Relaxed crystal structures

Hf2Se (C2/m), relaxed in r2SCAN+rVV10:
{"group": "C2/m", "cell": {"a": 14.96, "b": 3.593, "c": 10.549, "beta": 113.78}, "sites": [["Hf", "4i", 0.1005, 0, 0.118], ["Hf", "4i", 0.5598, 0, 0.8807], ["Hf", "4i", 0.768, 0, 0.1217], ["Hf", "4i", 0.6697, 0, 0.3884], ["Se", "4i", 0.2904, 0, 0.3366], ["Se", "4i", 0.0218, 0, 0.333]]}

Hf2Bi (C2/m), no spin, relaxed in r2SCAN+rVV10:
{"group": "C2/m", "cell": {"a": 14.589, "b": 3.943, "c": 9.803, "beta": 94.91}, "sites": [["Hf", "4i", 0.0765, 0, 0.1194], ["Hf", "4i", 0.587, 0, 0.8918], ["Hf", "4i", 0.7458, 0, 0.1136], ["Hf", "4i", 0.5946, 0, 0.4158], ["Bi", "4i", 0.2383, 0, 0.3474], ["Bi", "4i", 0.9387, 0, 0.3464]]}

Hf2Bi (C2/m), no spin, relaxed in r2SCAN+rVV10:
{"group": "C2/m", "cell": {"a": 14.943, "b": 3.915, "c": 10.158, "beta": 93.59}, "sites": [["Hf", "4i", 0.2686, 0, 0.1079], ["Hf", "4i", 0.9269, 0, 0.0992], ["Hf", "4i", 0.6016, 0, 0.1245], ["Hf", "4i", 0.7952, 0, 0.368], ["Bi", "4i", 0.438, 0, 0.3265], ["Bi", "4i", 0.1447, 0, 0.3508]]}

Hf2Bi (C2/m), no spin, relaxed in r2SCAN+rVV10:
{"group": "C2/m", "cell": {"a": 14.506, "b": 3.959, "c": 10.88, "beta": 115.74}, "sites": [["Hf", "4i", 0.9661, 0, 0.1176], ["Hf", "4i", 0.3728, 0, 0.8907], ["Hf", "4i", 0.2961, 0, 0.1128], ["Hf", "4i", 0.5744, 0, 0.4176], ["Bi", "4i", 0.8981, 0, 0.3487], ["Bi", "4i", 0.1947, 0, 0.3432]]}

Hf2Bi (C2/m), relaxed in r2SCAN+rVV10:
{"group": "C2/m", "cell": {"a": 17.606, "b": 3.884, "c": 9.76, "beta": 120.54}, "sites": [["Hf", "4i", 0.0862, 0, 0.9331], ["Hf", "4i", 0.5712, 0, 0.183], ["Hf", "4i", 0.7455, 0, 0.1062], ["Hf", "4i", 0.4049, 0, 0.3108], ["Bi", "4i", 0.2253, 0, 0.3153], ["Bi", "4i", 0.0618, 0, 0.4164]]}

Hf2Se (P-3m1), relaxed in r2SCAN+rVV10:
{"group": "P-3m1", "cell": {"a": 3.46, "c": 6.002}, "sites": [["Hf", "2d", "1/3", "2/3", 0.3115], ["Se", "1a", 0, 0, 0]]}

Hf2Se (P-3m1), relaxed in r2SCAN+rVV10:
{"group": "P-3m1", "cell": {"a": 3.436, "c": 18.202}, "sites": [["Hf", "2d", "1/3", "2/3", 0.104], ["Hf", "2d", "2/3", "1/3", 0.229], ["Hf", "2d", "2/3", "1/3", 0.4371], ["Se", "1a", 0, 0, 0], ["Se", "2c", 0, 0, 0.3329]]}

Hf2Sb (C2/m), relaxed in r2SCAN+rVV10:
{"group": "C2/m", "cell": {"a": 14.341, "b": 3.909, "c": 9.568, "beta": 94.8}, "sites": [["Hf", "4i", 0.0777, 0, 0.1219], ["Hf", "4i", 0.5871, 0, 0.885], ["Hf", "4i", 0.7462, 0, 0.1177], ["Hf", "4i", 0.5982, 0, 0.4211], ["Sb", "4i", 0.2393, 0, 0.347], ["Sb", "4i", 0.9427, 0, 0.3483]]}
